Relaxed structures from a DFT study of the reaction In-O-H* + HfCl4 → In-O-HfCl3* + HCl (next cycle's ligand exchange; following O-H* + InMe3 → O-InMe2* + CH4 and then O-InMe2* + H2O → O-InMe(OH)* + CH4 and then O-InMe(OH)* + H2O → O-In(OH)2* + CH4; the grafted In is bonded to one O and one OH of the surface) on α-cristobalite SiO2(101) with 4.9 single silanols per nm²

They can include metastable forms and reference structures, such as a clean host or a free molecule. Learned potentials proposed many of the starting structures, and made any amorphous part.

A slab (CH19InO65Si32), relaxed in r2SCAN+rVV10 with the first 40 atoms held:
118
Lattice="12.8567 0 0 -2.0524 12.6918 0 0 0 25" pbc="T T F"
H 7.08 2.814 6
H 3.353 5.987 6
H -0.375 9.16 6
H 8.755 12.333 6
H 1.73 0.184 6.474
H 10.859 3.357 6.474
H 7.132 6.53 6.474
H 3.405 9.703 6.474
O 5.86 1.102 7.332
O 2.133 4.275 7.332
O 11.262 7.448 7.332
O 7.535 10.621 7.332
Si 6.589 2.542 7.355
Si 2.862 5.715 7.355
Si -0.866 8.888 7.355
Si 8.264 12.061 7.355
Si 2.254 0.294 7.843
O 9.266 0.518 7.774
Si 11.383 3.467 7.843
O 5.539 3.691 7.774
Si 7.656 6.64 7.843
O 1.812 6.864 7.774
Si 3.929 9.813 7.843
O 10.942 10.037 7.774
O 0 2.816 7.898
O 9.129 5.989 7.898
O 5.402 9.162 7.898
O 1.675 12.335 7.898
Si 5.232 0.017 8.345
O 2.383 1.84 8.29
Si 1.505 3.19 8.345
O 11.512 5.013 8.29
Si 10.634 6.363 8.345
O 7.785 8.186 8.29
Si 6.907 9.536 8.345
O 4.058 11.358 8.29
O 7.806 2.577 8.414
O 4.078 5.75 8.414
O 0.351 8.923 8.414
O 9.48 12.096 8.414
Si 9.108 1.72 8.853
O 10.407 2.678 8.865
Si 5.378 4.893 8.856
O 6.681 5.848 8.863
Si 1.65 8.065 8.854
O 2.954 9.019 8.863
Si 10.777 11.236 8.852
O -0.776 12.191 8.864
O 5.222 0.644 9.837
O 1.519 3.839 9.817
O 10.655 7.007 9.823
O 6.956 10.179 9.82
O 10.546 10.653 10.339
O 8.939 1.15 10.361
O 5.194 4.341 10.363
O 1.464 7.487 10.35
O 0.082 2.17 11.248
O 9.196 5.344 11.235
O 5.456 8.523 11.206
Si 6.263 9.925 11.242
Si 4.542 0.421 11.289
Si 0.855 3.596 11.261
Si 9.98 6.762 11.261
O 1.694 11.709 11.276
O -0.177 4.8 11.585
O 8.954 7.965 11.592
O 5.249 11.145 11.551
O 3.583 1.662 11.657
Si 9.414 1.368 11.896
Si 5.654 4.557 11.903
Si 1.919 7.721 11.888
Si 11.052 10.848 11.866
O -0.348 10.199 12.057
O 10.881 0.775 12.182
O 7.127 3.95 12.159
O 3.396 7.116 12.154
O -1.674 12.414 12.234
O 9.493 2.931 12.282
O 5.779 6.128 12.28
O 2.039 9.281 12.259
O 5.74 0.408 12.397
Si 12.446 1.119 12.39
O 2.014 3.646 12.379
Si 8.675 4.318 12.384
O 11.132 6.781 12.396
Si 4.94 7.501 12.361
O 7.394 9.943 12.398
Si 1.171 10.652 12.413
Si -0.396 5.919 12.736
Si 8.727 9.084 12.742
Si 5.029 12.274 12.678
O 8.348 0.563 12.827
Si 3.326 2.792 12.805
O 0.871 6.92 12.829
O 9.99 10.085 12.83
O 4.605 3.792 12.857
O 8.918 5.014 13.841
O 5.189 8.244 13.806
O -0.134 1.779 13.852
O 1.334 11.282 13.857
H 6.093 8.159 14.143
H 5.106 10.545 14.117
O 4.751 11.449 14.105
H 0.789 1.762 14.152
O 2.94 2.163 14.231
H 9.829 4.974 14.164
O -0.741 5.194 14.156
O 8.37 8.352 14.155
H -0.322 4.344 14.331
H 8.732 7.469 14.296
H 3.602 1.622 14.752
In 2.735 11.417 15.299
O 4.657 0.729 15.539
H 3.573 8.975 15.983
H 5.159 1.129 16.251
C 3.257 9.815 16.6
H 2.394 9.522 17.194
H 4.069 10.114 17.259

A slab (H17InO66Si32), relaxed in r2SCAN+rVV10 with the first 40 atoms held:
116
Lattice="12.8567 0 0 -2.0524 12.6918 0 0 0 25" pbc="T T F"
H 7.08 2.814 6
H 3.353 5.987 6
H -0.375 9.16 6
H 8.755 12.333 6
H 1.73 0.184 6.474
H 10.859 3.357 6.474
H 7.132 6.53 6.474
H 3.405 9.703 6.474
O 5.86 1.102 7.332
O 2.133 4.275 7.332
O 11.262 7.448 7.332
O 7.535 10.621 7.332
Si 6.589 2.542 7.355
Si 2.862 5.715 7.355
Si -0.866 8.888 7.355
Si 8.264 12.061 7.355
Si 2.254 0.294 7.843
O 9.266 0.518 7.774
Si 11.383 3.467 7.843
O 5.539 3.691 7.774
Si 7.656 6.64 7.843
O 1.812 6.864 7.774
Si 3.929 9.813 7.843
O 10.942 10.037 7.774
O 0 2.816 7.898
O 9.129 5.989 7.898
O 5.402 9.162 7.898
O 1.675 12.335 7.898
Si 5.232 0.017 8.345
O 2.383 1.84 8.29
Si 1.505 3.19 8.345
O 11.512 5.013 8.29
Si 10.634 6.363 8.345
O 7.785 8.186 8.29
Si 6.907 9.536 8.345
O 4.058 11.358 8.29
O 7.806 2.577 8.414
O 4.078 5.75 8.414
O 0.351 8.923 8.414
O 9.48 12.096 8.414
Si 9.109 1.721 8.848
Si 1.646 8.064 8.849
Si 10.775 11.237 8.846
O 10.408 2.677 8.865
Si 5.377 4.896 8.861
O 6.683 5.845 8.862
O 2.953 9.016 8.865
O -0.775 12.188 8.864
O 5.256 0.631 9.847
O 1.545 3.826 9.825
O 10.644 7.005 9.826
O 6.976 10.145 9.834
O 8.942 1.139 10.348
O 1.419 7.472 10.334
O 10.518 10.657 10.325
O 5.183 4.371 10.378
O 0.114 2.136 11.225
O 5.529 8.444 11.233
O 1.742 11.638 11.217
Si 4.579 0.353 11.288
Si 0.895 3.554 11.272
O 9.229 5.327 11.257
Si 10.004 6.75 11.282
Si 6.323 9.85 11.269
O -0.131 4.751 11.62
O 5.296 11.071 11.57
O 3.616 1.574 11.694
O 8.982 7.944 11.654
Si 11.071 10.837 11.833
Si 9.447 1.356 11.871
Si 5.664 4.548 11.919
Si 1.922 7.666 11.858
O -0.336 10.147 11.939
O 3.394 7.033 12.038
O 10.911 0.743 12.135
O 7.14 3.927 12.112
O 2.06 9.226 12.246
O -1.615 12.398 12.213
O 9.516 2.912 12.27
Si 1.169 10.585 12.33
O 5.755 0.29 12.43
Si 12.474 1.086 12.363
O 2.05 3.555 12.399
Si 8.683 4.294 12.385
O 5.758 6.097 12.385
O 11.182 6.751 12.386
Si 4.907 7.473 12.385
O 7.44 9.888 12.434
Si 5.1 12.223 12.663
O 8.383 0.545 12.802
Si 3.372 2.721 12.824
Si -0.367 5.881 12.757
O 0.905 6.88 12.841
Si 8.802 9.074 12.808
O 10.037 10.109 12.833
O 4.644 3.722 12.86
O -0.14 1.747 13.831
O 5.065 8.294 13.775
O 1.264 11.234 13.78
O 8.847 4.948 13.861
O 4.874 11.443 14.133
H 0.764 1.693 14.175
H 9.747 5.081 14.185
O -0.706 5.174 14.182
H 5.324 10.584 14.212
O 3.019 2.096 14.267
H -0.359 4.287 14.329
O 8.707 8.433 14.286
H 8.142 7.666 14.409
H 4.349 8.484 14.419
H 3.649 1.547 14.783
In 2.826 11.301 15.024
O 3.415 9.46 15.608
O 4.654 0.455 15.758
H 2.7 8.941 15.987
H 5.391 0.802 16.267

A slab (H17InO66Si32), relaxed in r2SCAN+rVV10 with the first 40 atoms held:
116
Lattice="12.8567 0 0 -2.0524 12.6918 0 0 0 25" pbc="T T F"
H 7.08 2.814 6
H 3.353 5.987 6
H -0.375 9.16 6
H 8.755 12.333 6
H 1.73 0.184 6.474
H 10.859 3.357 6.474
H 7.132 6.53 6.474
H 3.405 9.703 6.474
O 5.86 1.102 7.332
O 2.133 4.275 7.332
O 11.262 7.448 7.332
O 7.535 10.621 7.332
Si 6.589 2.542 7.355
Si 2.862 5.715 7.355
Si -0.866 8.888 7.355
Si 8.264 12.061 7.355
Si 2.254 0.294 7.843
O 9.266 0.518 7.774
Si 11.383 3.467 7.843
O 5.539 3.691 7.774
Si 7.656 6.64 7.843
O 1.812 6.864 7.774
Si 3.929 9.813 7.843
O 10.942 10.037 7.774
O 0 2.816 7.898
O 9.129 5.989 7.898
O 5.402 9.162 7.898
O 1.675 12.335 7.898
Si 5.232 0.017 8.345
O 2.383 1.84 8.29
Si 1.505 3.19 8.345
O 11.512 5.013 8.29
Si 10.634 6.363 8.345
O 7.785 8.186 8.29
Si 6.907 9.536 8.345
O 4.058 11.358 8.29
O 7.806 2.577 8.414
O 4.078 5.75 8.414
O 0.351 8.923 8.414
O 9.48 12.096 8.414
Si 9.11 1.722 8.848
O 10.408 2.679 8.864
Si 5.377 4.892 8.855
O 6.679 5.849 8.863
Si 1.649 8.064 8.852
O 2.953 9.019 8.864
Si 10.777 11.236 8.852
O -0.775 12.19 8.864
O 5.226 0.64 9.84
O 1.526 3.844 9.815
O 10.66 7.014 9.819
O 6.935 10.167 9.83
O 1.453 7.478 10.344
O 10.546 10.655 10.338
O 8.95 1.146 10.352
O 5.199 4.32 10.356
O 0.121 2.156 11.243
O 9.194 5.358 11.223
Si 4.554 0.413 11.294
Si 0.874 3.591 11.263
Si 9.988 6.769 11.258
O 5.464 8.524 11.261
Si 6.274 9.922 11.273
O 1.731 11.688 11.292
O -0.169 4.781 11.596
O 8.97 7.975 11.597
O 5.272 11.15 11.606
O 3.579 1.637 11.67
Si 9.454 1.384 11.873
Si 5.677 4.532 11.891
Si 1.931 7.69 11.877
Si 11.071 10.841 11.86
O -0.33 10.18 12.024
O 7.153 3.923 12.136
O 3.403 7.068 12.109
O 10.912 0.769 12.154
O 9.546 2.949 12.242
O -1.639 12.404 12.233
O 5.799 6.102 12.26
O 2.06 9.25 12.254
O 5.753 0.419 12.405
Si 12.477 1.108 12.383
O 2.041 3.647 12.373
Si 8.696 4.316 12.366
O 11.144 6.774 12.389
Si 4.939 7.461 12.377
O 7.421 9.948 12.413
Si 1.186 10.614 12.401
Si -0.391 5.908 12.74
Si 5.066 12.32 12.688
O 8.382 0.607 12.817
Si 3.342 2.783 12.808
O 0.884 6.899 12.828
Si 8.752 9.086 12.757
O 10.017 10.085 12.835
O 4.638 3.759 12.852
O -0.124 1.768 13.847
O 8.93 4.995 13.83
O 5.117 8.133 13.854
O 1.315 11.223 13.863
H 0.793 1.75 14.165
O 2.945 2.169 14.237
H 9.839 4.954 14.16
O -0.749 5.197 14.161
H 6.002 8.073 14.236
O 8.411 8.361 14.174
O 4.775 11.623 14.173
H 8.789 7.489 14.331
H -0.313 4.363 14.366
H 5.291 10.853 14.449
H 3.581 1.657 14.807
In 2.761 11.489 15.216
O 4.534 0.718 15.718
H 3.361 9.193 16
H 5.121 1.089 16.38
O 3.531 10.068 16.364

A slab (H17InO66Si32), relaxed in r2SCAN+rVV10 with the first 40 atoms held:
116
Lattice="12.8567 0 0 -2.0524 12.6918 0 0 0 25" pbc="T T F"
H 7.08 2.814 6
H 3.353 5.987 6
H -0.375 9.16 6
H 8.755 12.333 6
H 1.73 0.184 6.474
H 10.859 3.357 6.474
H 7.132 6.53 6.474
H 3.405 9.703 6.474
O 5.86 1.102 7.332
O 2.133 4.275 7.332
O 11.262 7.448 7.332
O 7.535 10.621 7.332
Si 6.589 2.542 7.355
Si 2.862 5.715 7.355
Si -0.866 8.888 7.355
Si 8.264 12.061 7.355
Si 2.254 0.294 7.843
O 9.266 0.518 7.774
Si 11.383 3.467 7.843
O 5.539 3.691 7.774
Si 7.656 6.64 7.843
O 1.812 6.864 7.774
Si 3.929 9.813 7.843
O 10.942 10.037 7.774
O 0 2.816 7.898
O 9.129 5.989 7.898
O 5.402 9.162 7.898
O 1.675 12.335 7.898
Si 5.232 0.017 8.345
O 2.383 1.84 8.29
Si 1.505 3.19 8.345
O 11.512 5.013 8.29
Si 10.634 6.363 8.345
O 7.785 8.186 8.29
Si 6.907 9.536 8.345
O 4.058 11.358 8.29
O 7.806 2.577 8.414
O 4.078 5.75 8.414
O 0.351 8.923 8.414
O 9.48 12.096 8.414
Si 9.109 1.721 8.848
Si 1.646 8.063 8.849
Si 10.775 11.237 8.846
O 10.408 2.677 8.865
Si 5.377 4.896 8.861
O 6.683 5.845 8.862
O 2.953 9.015 8.866
O -0.775 12.188 8.864
O 5.253 0.63 9.847
O 1.545 3.826 9.825
O 10.648 7.005 9.825
O 6.977 10.143 9.835
O 1.413 7.471 10.332
O 10.52 10.657 10.325
O 8.94 1.144 10.351
O 5.184 4.375 10.381
O 0.113 2.132 11.223
O 9.229 5.32 11.244
O 5.526 8.442 11.23
O 1.738 11.636 11.219
Si 4.576 0.352 11.288
Si 0.893 3.551 11.27
Si 10.002 6.744 11.276
Si 6.323 9.846 11.27
O -0.137 4.746 11.617
O 8.977 7.936 11.645
O 5.297 11.069 11.569
O 3.613 1.572 11.695
Si 11.066 10.835 11.836
Si 9.442 1.357 11.876
Si 5.658 4.553 11.924
Si 1.915 7.663 11.857
O -0.34 10.148 11.949
O 3.388 7.029 12.033
O 10.907 0.748 12.138
O 7.137 3.938 12.122
O 2.054 9.223 12.247
O -1.623 12.396 12.219
O 9.508 2.912 12.282
Si 1.167 10.584 12.335
O 5.754 0.289 12.427
Si 12.471 1.087 12.364
O 2.047 3.555 12.398
Si 8.682 4.299 12.383
O 5.748 6.101 12.396
O 11.175 6.745 12.385
Si 4.897 7.478 12.383
O 7.438 9.878 12.437
Si 5.096 12.219 12.664
O 8.379 0.541 12.804
Si 3.368 2.72 12.825
Si -0.372 5.875 12.754
O 0.899 6.874 12.838
Si 8.8 9.061 12.805
O 10.028 10.105 12.83
O 4.64 3.721 12.861
O -0.141 1.753 13.83
O 5.04 8.32 13.762
O 1.271 11.234 13.784
O 8.862 4.974 13.851
O 4.865 11.435 14.13
H 0.764 1.7 14.172
H 9.767 5.068 14.176
O -0.714 5.165 14.179
H 5.302 10.567 14.204
O 3.012 2.097 14.267
H -0.364 4.28 14.324
O 8.705 8.402 14.275
H 8.273 7.547 14.358
H 4.336 8.466 14.427
H 3.642 1.547 14.785
In 2.826 11.306 15.036
O 3.434 9.484 15.652
O 4.643 0.465 15.757
H 2.76 8.993 16.13
H 5.369 0.814 16.28

A slab (H17InO66Si32), relaxed in r2SCAN+rVV10 with the first 40 atoms held:
116
Lattice="12.8567 0 0 -2.0524 12.6918 0 0 0 25" pbc="T T F"
H 7.08 2.814 6
H 3.353 5.987 6
H -0.375 9.16 6
H 8.755 12.333 6
H 1.73 0.184 6.474
H 10.859 3.357 6.474
H 7.132 6.53 6.474
H 3.405 9.703 6.474
O 5.86 1.102 7.332
O 2.133 4.275 7.332
O 11.262 7.448 7.332
O 7.535 10.621 7.332
Si 6.589 2.542 7.355
Si 2.862 5.715 7.355
Si -0.866 8.888 7.355
Si 8.264 12.061 7.355
Si 2.254 0.294 7.843
O 9.266 0.518 7.774
Si 11.383 3.467 7.843
O 5.539 3.691 7.774
Si 7.656 6.64 7.843
O 1.812 6.864 7.774
Si 3.929 9.813 7.843
O 10.942 10.037 7.774
O 0 2.816 7.898
O 9.129 5.989 7.898
O 5.402 9.162 7.898
O 1.675 12.335 7.898
Si 5.232 0.017 8.345
O 2.383 1.84 8.29
Si 1.505 3.19 8.345
O 11.512 5.013 8.29
Si 10.634 6.363 8.345
O 7.785 8.186 8.29
Si 6.907 9.536 8.345
O 4.058 11.358 8.29
O 7.806 2.577 8.414
O 4.078 5.75 8.414
O 0.351 8.923 8.414
O 9.48 12.096 8.414
Si 9.11 1.722 8.848
Si 1.646 8.063 8.85
Si 10.775 11.237 8.846
O 10.408 2.678 8.865
Si 5.377 4.895 8.861
O 6.683 5.844 8.862
O 2.953 9.016 8.865
O -0.775 12.188 8.864
O 5.255 0.633 9.846
O 1.544 3.828 9.824
O 10.645 7.006 9.825
O 6.972 10.144 9.835
O 8.946 1.141 10.349
O 1.419 7.472 10.334
O 10.52 10.655 10.325
O 5.183 4.366 10.377
O 0.116 2.137 11.226
O 5.527 8.447 11.242
O 1.746 11.637 11.217
Si 4.578 0.356 11.286
Si 0.895 3.557 11.272
O 9.227 5.328 11.252
Si 10.003 6.751 11.28
Si 6.323 9.852 11.274
O -0.134 4.751 11.619
O 8.981 7.945 11.65
O 5.297 11.074 11.578
O 3.61 1.573 11.693
Si 11.074 10.836 11.833
Si 9.451 1.359 11.871
Si 5.665 4.543 11.917
Si 1.923 7.664 11.858
O -0.332 10.147 11.94
O 3.395 7.029 12.039
O 10.914 0.746 12.137
O 7.142 3.923 12.109
O 2.064 9.224 12.247
O -1.613 12.397 12.211
O 9.522 2.916 12.267
Si 1.174 10.583 12.33
O 5.755 0.298 12.427
Si 12.478 1.086 12.364
O 2.051 3.562 12.397
Si 8.685 4.295 12.381
O 5.76 6.092 12.379
O 11.179 6.752 12.386
Si 4.907 7.468 12.387
O 7.444 9.892 12.435
Si 5.099 12.233 12.665
O 8.385 0.552 12.803
Si 3.37 2.722 12.823
Si -0.369 5.882 12.756
O 0.904 6.879 12.84
Si 8.804 9.073 12.807
O 10.041 10.107 12.833
O 4.646 3.717 12.86
O -0.132 1.744 13.833
O 5.068 8.275 13.784
O 1.27 11.234 13.78
O 8.848 4.952 13.857
O 4.866 11.467 14.141
H 0.774 1.697 14.171
H 9.749 5.079 14.182
O -0.71 5.175 14.182
O 3.01 2.099 14.265
H -0.351 4.294 14.335
O 8.708 8.427 14.282
H 5.338 10.625 14.254
H 8.165 7.641 14.393
H 4.356 8.467 14.428
H 3.635 1.546 14.786
In 2.823 11.314 15.032
O 3.46 9.499 15.639
O 4.621 0.467 15.764
H 2.817 9.008 16.158
H 5.346 0.821 16.286

A slab (H17InO66Si32), relaxed in r2SCAN+rVV10 with the first 40 atoms held:
116
Lattice="12.8567 0 0 -2.0524 12.6918 0 0 0 27.5" pbc="T T F"
H 7.08 2.814 6
H 3.353 5.987 6
H -0.375 9.16 6
H 8.755 12.333 6
H 1.73 0.184 6.474
H 10.859 3.357 6.474
H 7.132 6.53 6.474
H 3.405 9.703 6.474
O 5.86 1.102 7.332
O 2.133 4.275 7.332
O 11.262 7.448 7.332
O 7.535 10.621 7.332
Si 6.589 2.542 7.355
Si 2.862 5.715 7.355
Si -0.866 8.888 7.355
Si 8.264 12.061 7.355
Si 2.254 0.294 7.843
O 9.266 0.518 7.774
Si 11.383 3.467 7.843
O 5.539 3.691 7.774
Si 7.656 6.64 7.843
O 1.812 6.864 7.774
Si 3.929 9.813 7.843
O 10.942 10.037 7.774
O 0 2.816 7.898
O 9.129 5.989 7.898
O 5.402 9.162 7.898
O 1.675 12.335 7.898
Si 5.232 0.017 8.345
O 2.383 1.84 8.29
Si 1.505 3.19 8.345
O 11.512 5.013 8.29
Si 10.634 6.363 8.345
O 7.785 8.186 8.29
Si 6.907 9.536 8.345
O 4.058 11.358 8.29
O 7.806 2.577 8.414
O 4.078 5.75 8.414
O 0.351 8.923 8.414
O 9.48 12.096 8.414
Si 9.109 1.721 8.848
Si 1.646 8.063 8.849
Si 10.775 11.237 8.846
O 10.408 2.677 8.865
Si 5.377 4.896 8.861
O 6.683 5.845 8.862
O 2.953 9.015 8.865
O -0.775 12.188 8.864
O 5.254 0.63 9.847
O 1.545 3.825 9.826
O 10.649 7.005 9.825
O 6.978 10.143 9.835
O 1.413 7.472 10.332
O 10.519 10.657 10.325
O 8.94 1.145 10.351
O 5.184 4.375 10.381
O 0.114 2.131 11.225
O 9.232 5.318 11.243
O 5.527 8.441 11.229
O 1.738 11.636 11.217
Si 4.577 0.351 11.288
Si 0.894 3.551 11.272
Si 10.003 6.743 11.276
Si 6.324 9.846 11.27
O -0.135 4.745 11.619
O 8.977 7.933 11.645
O 5.298 11.068 11.569
O 3.614 1.572 11.696
Si 11.066 10.834 11.836
Si 9.441 1.356 11.876
Si 5.659 4.553 11.923
Si 1.916 7.664 11.856
O -0.34 10.147 11.946
O 3.389 7.03 12.033
O 10.907 0.746 12.136
O 7.138 3.938 12.119
O 2.055 9.223 12.246
O -1.623 12.394 12.22
O 9.508 2.91 12.284
Si 1.166 10.584 12.333
O 5.754 0.286 12.428
Si 12.47 1.085 12.364
O 2.048 3.554 12.399
Si 8.684 4.298 12.382
O 5.749 6.101 12.396
O 11.177 6.744 12.385
Si 4.898 7.478 12.382
O 7.44 9.877 12.436
Si 5.096 12.217 12.664
O 8.379 0.541 12.805
Si 3.371 2.719 12.825
Si -0.37 5.876 12.755
O 0.9 6.876 12.839
Si 8.8 9.059 12.805
O 10.03 10.102 12.83
O 4.642 3.721 12.861
O -0.144 1.75 13.831
O 8.861 4.975 13.849
O 5.04 8.32 13.761
O 1.268 11.235 13.782
O 4.867 11.432 14.13
H 0.759 1.694 14.176
H 9.766 5.068 14.176
O -0.712 5.167 14.18
H 5.302 10.563 14.201
O 3.017 2.097 14.268
H -0.361 4.283 14.328
O 8.705 8.4 14.275
H 8.279 7.542 14.357
H 4.335 8.467 14.424
H 3.647 1.548 14.786
In 2.825 11.302 15.032
O 3.419 9.474 15.643
O 4.649 0.46 15.759
H 2.731 8.977 16.094
H 5.376 0.803 16.285

A slab (Cl4H17HfInO66Si32), relaxed in r2SCAN+rVV10 with the first 40 atoms held:
121
Lattice="12.8567 0 0 -2.0524 12.6918 0 0 0 27.5" pbc="T T F"
H 7.08 2.814 6
H 3.353 5.987 6
H -0.375 9.16 6
H 8.755 12.333 6
H 1.73 0.184 6.474
H 10.859 3.357 6.474
H 7.132 6.53 6.474
H 3.405 9.703 6.474
O 5.86 1.102 7.332
O 2.133 4.275 7.332
O 11.262 7.448 7.332
O 7.535 10.621 7.332
Si 6.589 2.542 7.355
Si 2.862 5.715 7.355
Si -0.866 8.888 7.355
Si 8.264 12.061 7.355
Si 2.254 0.294 7.843
O 9.266 0.518 7.774
Si 11.383 3.467 7.843
O 5.539 3.691 7.774
Si 7.656 6.64 7.843
O 1.812 6.864 7.774
Si 3.929 9.813 7.843
O 10.942 10.037 7.774
O 0 2.816 7.898
O 9.129 5.989 7.898
O 5.402 9.162 7.898
O 1.675 12.335 7.898
Si 5.232 0.017 8.345
O 2.383 1.84 8.29
Si 1.505 3.19 8.345
O 11.512 5.013 8.29
Si 10.634 6.363 8.345
O 7.785 8.186 8.29
Si 6.907 9.536 8.345
O 4.058 11.358 8.29
O 7.806 2.577 8.414
O 4.078 5.75 8.414
O 0.351 8.923 8.414
O 9.48 12.096 8.414
Si 9.1 1.718 8.848
Si 10.777 11.239 8.85
O 10.408 2.667 8.867
Si 5.379 4.896 8.858
O 6.684 5.845 8.864
Si 1.647 8.068 8.853
O 2.958 9.012 8.865
O -0.773 12.192 8.864
O 5.328 0.677 9.809
O 10.647 6.981 9.835
O 6.949 10.132 9.843
O 1.533 3.771 9.86
O 8.855 1.128 10.332
O 10.557 10.677 10.342
O 5.184 4.365 10.373
O 1.411 7.533 10.359
O 1.856 11.55 11.034
Si 4.63 0.295 11.199
O 0.056 2.113 11.276
Si 0.887 3.497 11.316
O 9.271 5.257 11.263
Si 10.023 6.694 11.295
O 5.616 8.36 11.277
Si 6.35 9.801 11.3
O 3.553 1.446 11.547
O 5.273 10.969 11.647
O -0.057 4.736 11.711
O 8.992 7.875 11.679
Si 9.392 1.281 11.849
Si 5.666 4.488 11.917
Si 1.932 7.703 11.882
Si 11.099 10.85 11.858
O 10.85 0.619 11.982
O 3.399 7.053 12.011
O -0.272 10.238 11.969
O 7.152 3.898 12.101
O 9.502 2.827 12.285
O 2.075 9.253 12.337
Si 1.258 10.652 12.264
O -1.644 12.404 12.293
O 5.771 0.304 12.358
Si 12.356 1.048 12.375
Si 8.703 4.23 12.39
O 11.204 6.706 12.394
Si 4.914 7.429 12.414
O 7.504 9.871 12.424
O 2.049 3.392 12.456
O 5.693 6.009 12.461
Si 3.404 2.563 12.701
Si 5.054 12.163 12.694
O 8.361 0.466 12.812
O 4.651 3.562 12.783
Si -0.328 5.892 12.817
Si 8.843 9.03 12.816
O 10.101 10.041 12.827
O 0.929 6.909 12.865
O 1.464 11.556 13.578
O 12.329 1.701 13.848
O 5.043 8.265 13.796
H 3.211 0.683 13.858
O 8.862 4.889 13.863
O 3.29 1.643 14.093
H 9.751 4.945 14.236
O 4.721 11.472 14.176
O -0.675 5.265 14.27
O 8.739 8.411 14.3
H 5.165 10.625 14.347
H 0.232 1.759 14.438
H 8.259 7.588 14.425
H 4.324 8.409 14.439
H -0.078 4.634 14.684
In 2.641 11.326 15.224
H 6.059 0.96 15.611
O 3.359 9.503 15.648
O 5.213 0.58 15.87
Cl 4.968 3.727 15.922
Cl 1.413 2.823 16.22
Hf 3.616 1.878 16.396
H 2.943 9.072 16.399
Cl 0.614 12.145 16.518
Cl 3.848 1.915 18.707

A slab (Cl4H17HfInO66Si32), relaxed in r2SCAN+rVV10 with the first 40 atoms held:
121
Lattice="12.8567 0 0 -2.0524 12.6918 0 0 0 27.5" pbc="T T F"
H 7.08 2.814 6
H 3.353 5.987 6
H -0.375 9.16 6
H 8.755 12.333 6
H 1.73 0.184 6.474
H 10.859 3.357 6.474
H 7.132 6.53 6.474
H 3.405 9.703 6.474
O 5.86 1.102 7.332
O 2.133 4.275 7.332
O 11.262 7.448 7.332
O 7.535 10.621 7.332
Si 6.589 2.542 7.355
Si 2.862 5.715 7.355
Si -0.866 8.888 7.355
Si 8.264 12.061 7.355
Si 2.254 0.294 7.843
O 9.266 0.518 7.774
Si 11.383 3.467 7.843
O 5.539 3.691 7.774
Si 7.656 6.64 7.843
O 1.812 6.864 7.774
Si 3.929 9.813 7.843
O 10.942 10.037 7.774
O 0 2.816 7.898
O 9.129 5.989 7.898
O 5.402 9.162 7.898
O 1.675 12.335 7.898
Si 5.232 0.017 8.345
O 2.383 1.84 8.29
Si 1.505 3.19 8.345
O 11.512 5.013 8.29
Si 10.634 6.363 8.345
O 7.785 8.186 8.29
Si 6.907 9.536 8.345
O 4.058 11.358 8.29
O 7.806 2.577 8.414
O 4.078 5.75 8.414
O 0.351 8.923 8.414
O 9.48 12.096 8.414
Si 9.108 1.721 8.848
Si 1.648 8.065 8.85
Si 10.778 11.237 8.847
O 10.409 2.676 8.865
Si 5.377 4.895 8.856
O 6.683 5.844 8.864
O 2.955 9.015 8.864
O -0.777 12.194 8.864
O 5.256 0.689 9.816
O 1.538 3.822 9.826
O 10.657 6.975 9.843
O 6.934 10.135 9.843
O 8.94 1.139 10.348
O 1.431 7.484 10.34
O 10.556 10.643 10.327
O 5.174 4.35 10.365
O 1.84 11.589 11.107
Si 4.6 0.338 11.247
O 0.073 2.157 11.243
Si 0.876 3.561 11.266
O 9.229 5.301 11.272
Si 10.018 6.716 11.302
O 5.578 8.411 11.312
Si 6.339 9.837 11.31
O -0.12 4.772 11.624
O 3.54 1.485 11.677
O 9.019 7.925 11.675
O 5.294 11.029 11.666
Si -1.724 10.824 11.829
Si 9.449 1.333 11.872
Si 5.681 4.49 11.899
Si 1.961 7.677 11.856
O -0.254 10.181 11.936
O 3.419 7.011 12.025
O 10.912 0.705 12.121
O 7.152 3.854 12.062
O -1.593 12.395 12.192
O 9.546 2.888 12.286
O 2.119 9.226 12.261
Si 1.268 10.611 12.293
O 5.791 0.365 12.355
Si 12.472 1.058 12.35
O 2.051 3.537 12.38
Si 8.679 4.255 12.384
O 5.761 6.023 12.397
O 11.176 6.678 12.435
Si 4.93 7.414 12.427
O 7.51 9.904 12.418
Si 3.366 2.683 12.743
Si 5.078 12.236 12.699
O 8.393 0.533 12.812
O 4.664 3.612 12.809
Si -0.318 5.89 12.782
O 0.935 6.904 12.843
Si 8.852 9.075 12.815
O 10.121 10.07 12.831
O 1.418 11.39 13.662
O 0.001 1.611 13.838
O 8.757 4.892 13.87
O 5.086 8.137 13.865
H 12.457 2.42 14.173
O -0.541 5.142 14.211
H 9.615 5.116 14.243
O 4.745 11.625 14.202
H 2.119 1.786 14.317
O 3.061 2.043 14.252
O 8.736 8.459 14.301
H 4.365 8.474 14.424
H 8 7.872 14.494
H 5.184 10.817 14.503
H 0.169 5.129 14.859
In 2.643 11.548 15.237
H 6.107 1.203 15.357
O 5.262 0.861 15.665
O 3.507 9.781 15.705
Cl 5.113 4.016 15.895
Hf 3.815 2.159 16.483
H 3.227 9.388 16.536
Cl 1.618 3.087 16.681
Cl 0.764 12.433 16.651
Cl 4.413 2.077 18.728
